Relaxed point defects in Mg7As2Zn2Te6 (P-4m2)

Each is one defect in a periodic cell, named by the atoms that it adds and removes. Nearby atoms may have rearranged, and its site needn't be the most stable one. Unless it was free, the lattice is the bulk crystal's, which may come from another functional.

One Te vacancy (As16Mg56Te47Zn16), relaxed in r2SCAN+rVV10:
135
Lattice="8.8498 8.8498 0 -8.8498 8.8498 0 0 0 25.406" pbc="T T T"
Mg -2.182 2.211 0.066
As 0.043 2.211 1.441
As 4.386 6.615 1.427
As -4.464 6.657 1.427
As -4.464 11.061 1.365
As -0.05 6.633 1.45
As -0.027 11.061 1.46
As 4.41 11.061 1.488
As -0.05 15.489 1.45
Zn -6.614 11.061 2.789
Zn -2.268 11.061 2.841
Zn -2.188 2.211 2.915
Zn 2.186 6.624 2.865
Zn 6.603 6.621 2.867
Zn -2.247 6.651 2.867
Zn 2.194 11.061 2.894
Zn 2.186 15.498 2.865
Te -2.22 4.437 4.341
Te 2.207 4.406 4.311
Te 2.19 8.836 4.333
Te 6.63 8.835 4.341
Te -6.642 8.866 4.311
Te -2.241 8.861 4.329
Te -2.241 13.261 4.329
Te 2.19 13.286 4.333
Mg 0.008 4.421 6.006
Mg 4.403 4.422 6.01
Mg 4.409 8.848 6.009
Mg -8.842 8.851 6.006
Mg -4.447 8.85 6.01
Mg -0.024 8.852 6.009
Mg -0.024 13.27 6.009
Mg 4.409 13.274 6.009
Te 0.016 2.211 7.692
Te -4.416 6.636 7.684
Te 0.014 6.636 7.684
Te 4.434 6.636 7.684
Te -4.419 11.061 7.69
Te 0.008 11.061 7.694
Te 4.426 11.061 7.684
Te 0.014 15.486 7.684
Mg -2.206 2.211 9.36
Mg -6.623 6.633 9.367
Mg -2.199 6.63 9.359
Mg 2.227 6.64 9.367
Mg -6.619 11.061 9.38
Mg -2.206 11.061 9.371
Mg 2.223 11.061 9.377
Mg -2.199 15.492 9.359
Te -2.192 4.422 11.041
Te -2.187 8.84 11.04
Te 6.658 8.85 11.041
Te -2.187 13.282 11.04
Te 2.255 4.432 11.052
Te -6.595 8.841 11.052
Te 2.251 8.846 11.056
Te 2.251 13.276 11.056
Mg -4.388 4.428 12.744
Mg 0.03 4.41 12.708
Mg -4.381 8.818 12.742
Mg 0.027 8.831 12.716
Mg 4.462 8.845 12.744
Mg -8.82 8.862 12.708
Mg -4.381 13.304 12.742
Mg 0.027 13.291 12.716
Te 0.04 2.211 14.397
Te 0.039 6.613 14.392
Te -4.388 11.061 14.377
Te 0.045 11.061 14.366
Te 4.506 11.061 14.423
Te 0.039 15.509 14.392
Te -4.35 6.619 14.456
Te 4.499 6.653 14.456
Mg -2.166 11.061 16.036
Mg 2.253 11.061 16.038
Mg -2.14 2.211 16.125
Mg -2.117 6.537 16.141
Mg 2.239 6.593 16.078
Mg -6.61 6.679 16.078
Mg 6.733 6.736 16.141
Mg -6.586 11.061 16.067
Te -2.163 8.832 17.692
Te 2.264 8.839 17.7
Te -2.163 13.29 17.692
Te 2.264 13.284 17.7
Te 2.229 4.389 17.779
Te -6.621 8.883 17.779
Te -1.986 4.346 17.896
Te 6.864 8.927 17.896
Mg -4.346 4.461 19.323
Mg 4.504 8.811 19.323
Mg 0.04 8.781 19.36
Mg -4.359 8.895 19.375
Mg -4.359 13.227 19.375
Mg 0.04 13.341 19.36
Mg 0.228 0.395 19.708
Mg 0.228 4.027 19.708
Te 4.278 11.061 20.938
Te 0.016 6.519 20.998
Te -4.416 6.64 21.009
Te 4.434 6.632 21.009
Te -0.068 11.061 20.972
Te 0.016 15.603 20.998
Te -4.539 11.061 21.069
Zn 1.606 2.211 21.769
Zn -2.203 6.652 22.436
Zn -2.284 11.061 22.431
Zn -2.203 15.47 22.436
Zn 2.21 6.667 22.462
Zn 2.088 11.061 22.485
Zn 2.21 15.456 22.462
Zn 6.09 11.061 22.739
As 2.137 4.456 23.775
As -6.713 8.816 23.775
As -2.224 4.384 23.87
As -2.217 8.841 23.85
As 2.195 8.868 23.876
As 6.626 8.889 23.87
As -2.217 13.281 23.85
As 2.195 13.254 23.876
Mg 2.202 2.211 25.129
Mg 4.369 4.426 25.27
Mg 2.156 6.624 25.338
Mg -4.481 8.847 25.27
Mg -2.227 11.061 25.348
Mg 2.156 15.498 25.338
Mg 0.003 4.421 25.361
Mg -2.255 6.646 25.36
Mg 6.595 6.626 25.36
Mg -8.846 8.851 25.361
Mg -0.023 8.851 25.371
Mg 4.396 8.858 25.389
Mg 2.196 11.061 25.389
Mg -0.023 13.271 25.371
Mg 4.396 13.264 25.389
